Relaxed crystal structures

MoRe3C2 (P-6m2), relaxed in r2SCAN:
{"group": "P-6m2", "cell": {"a": 2.851, "c": 9.953}, "sites": [["Mo", "1a", 0, 0, 0], ["C", "2h", "1/3", "2/3", 0.1461], ["Re", "2g", 0, 0, 0.282], ["Re", "1d", "1/3", "2/3", 0.5]]}

Mo3ReC2 (P-6m2), relaxed in r2SCAN:
{"group": "P-6m2", "cell": {"a": 2.876, "c": 10.079}, "sites": [["Mo", "1a", 0, 0, 0], ["C", "2h", "1/3", "2/3", 0.1403], ["Mo", "2g", 0, 0, 0.2806], ["Re", "1d", "1/3", "2/3", 0.5]]}

Mo3IrC2 (P-6m2), relaxed in r2SCAN:
{"group": "P-6m2", "cell": {"a": 2.869, "c": 10.007}, "sites": [["Mo", "1a", 0, 0, 0], ["C", "2h", "1/3", "2/3", 0.1424], ["Mo", "2g", 0, 0, 0.2808], ["Ir", "1d", "1/3", "2/3", 0.5]]}

Re3TcC2 (P63/mmc), relaxed in r2SCAN:
{"group": "P6_3/mmc", "cell": {"a": 5.682, "c": 9.828}, "sites": [["Tc", "4f", "1/3", "2/3", 0.1094], ["Re", "12k", 0.1665, 0.333, 0.6082], ["C", "6h", 0.1657, 0.3314, 0.25], ["C", "2d", "1/3", "2/3", 0.75]]}

Nb3PtC2 (P63/mmc), relaxed in PBEsol:
{"group": "P6_3/mmc", "cell": {"a": 3.14, "c": 18.442}, "sites": [["Nb", "2a", 0, 0, 0], ["Nb", "4f", "1/3", "2/3", 0.1334], ["Pt", "2b", 0, 0, 0.25], ["C", "4f", "1/3", "2/3", 0.5723]]}

Ti3PtC2 (P63/mmc), relaxed in PBEsol:
{"group": "P6_3/mmc", "cell": {"a": 3.013, "c": 18.108}, "sites": [["Ti", "2a", 0, 0, 0], ["Ti", "4f", "1/3", "2/3", 0.1329], ["Pt", "2b", 0, 0, 0.25], ["C", "4f", "1/3", "2/3", 0.5709]]}

Re3TcC2 (Pmc21), relaxed in r2SCAN:
{"group": "Pmc2_1", "cell": {"a": 2.842, "b": 4.922, "c": 9.826}, "sites": [["Tc", "2a", 0, 0.3326, 0.1094], ["Re", "2a", 0, 0.3338, 0.3918], ["Re", "2b", 0.5, 0.8344, 0.1085], ["Re", "2b", 0.5, 0.8328, 0.3922], ["C", "2a", 0, 0.6677, 0.2499], ["C", "2b", 0.5, 0.1656, 0.2513]]}

W3PtC2 (P-6m2), relaxed in r2SCAN:
{"group": "P-6m2", "cell": {"a": 2.886, "c": 20.2}, "sites": [["W", "1a", 0, 0, 0], ["C", "2h", "1/3", "2/3", 0.0706], ["W", "2g", 0, 0, 0.1409], ["C", "2h", "1/3", "2/3", 0.212], ["W", "2g", 0, 0, 0.2807], ["Pt", "2h", "1/3", "2/3", 0.3901], ["W", "1b", 0, 0, 0.5]]}

Re3TcC2 (Pmn21), relaxed in r2SCAN:
{"group": "Pmn2_1", "cell": {"a": 2.842, "b": 4.922, "c": 9.827}, "sites": [["Tc", "2a", 0, 0.0827, 0.1094], ["Re", "2a", 0, 0.0831, 0.3917], ["Re", "2a", 0, 0.4158, 0.6093], ["Re", "2a", 0, 0.4163, 0.893], ["C", "2a", 0, 0.4171, 0.2509], ["C", "2a", 0, 0.0838, 0.7511]]}

Re3TcC2 (Pmn21), relaxed in PBEsol:
{"group": "Pmn2_1", "cell": {"a": 2.828, "b": 4.899, "c": 9.802}, "sites": [["Tc", "2a", 0, 0.0828, 0.1094], ["Re", "2a", 0, 0.083, 0.3915], ["Re", "2a", 0, 0.4159, 0.6091], ["Re", "2a", 0, 0.4162, 0.8927], ["C", "2a", 0, 0.4169, 0.2506], ["C", "2a", 0, 0.0835, 0.7505]]}

Re3RuC2 (Pmn21), relaxed in r2SCAN:
{"group": "Pmn2_1", "cell": {"a": 2.843, "b": 4.928, "c": 9.757}, "sites": [["Ru", "2a", 0, 0.0833, 0.109], ["Re", "2a", 0, 0.0831, 0.3904], ["Re", "2a", 0, 0.4146, 0.6088], ["Re", "2a", 0, 0.4168, 0.8934], ["C", "2a", 0, 0.4194, 0.252], ["C", "2a", 0, 0.0845, 0.7528]]}

WRe3C2 (Pmn21), relaxed in r2SCAN:
{"group": "Pmn2_1", "cell": {"a": 2.85, "b": 4.949, "c": 9.978}, "sites": [["W", "2a", 0, 0.0853, 0.1094], ["Re", "2a", 0, 0.0834, 0.3903], ["Re", "2a", 0, 0.4184, 0.6111], ["Re", "2a", 0, 0.4158, 0.8931], ["C", "2a", 0, 0.4179, 0.2513], ["C", "2a", 0, 0.0845, 0.7553]]}

W3IrC2 (P-6m2), relaxed in r2SCAN:
{"group": "P-6m2", "cell": {"a": 2.875, "c": 10.052}, "sites": [["W", "1a", 0, 0, 0], ["C", "2h", "1/3", "2/3", 0.1423], ["W", "2g", 0, 0, 0.2814], ["Ir", "1d", "1/3", "2/3", 0.5]]}

W3Ir3C2 (P-6m2), relaxed in r2SCAN:
{"group": "P-6m2", "cell": {"a": 2.833, "c": 14.521}, "sites": [["W", "1a", 0, 0, 0], ["C", "2h", "1/3", "2/3", 0.0988], ["W", "2g", 0, 0, 0.1961], ["Ir", "2h", "1/3", "2/3", 0.3443], ["Ir", "1f", "2/3", "1/3", 0.5]]}

Re3TcC2 (P-3m1), relaxed in r2SCAN:
{"group": "P-3m1", "cell": {"a": 2.842, "c": 19.646}, "sites": [["Re", "2d", "1/3", "2/3", 0.0547], ["C", "2d", "2/3", "1/3", 0.1248], ["Tc", "2d", "1/3", "2/3", 0.1958], ["Re", "2d", "2/3", "1/3", 0.3038], ["C", "2d", "1/3", "2/3", 0.3744], ["Re", "2d", "2/3", "1/3", 0.4458]]}

Re3TcC2 (P-6m2), relaxed in r2SCAN:
{"group": "P-6m2", "cell": {"a": 2.839, "c": 9.875}, "sites": [["Tc", "1a", 0, 0, 0], ["C", "2h", "1/3", "2/3", 0.143], ["Re", "2g", 0, 0, 0.2817], ["Re", "1d", "1/3", "2/3", 0.5]]}
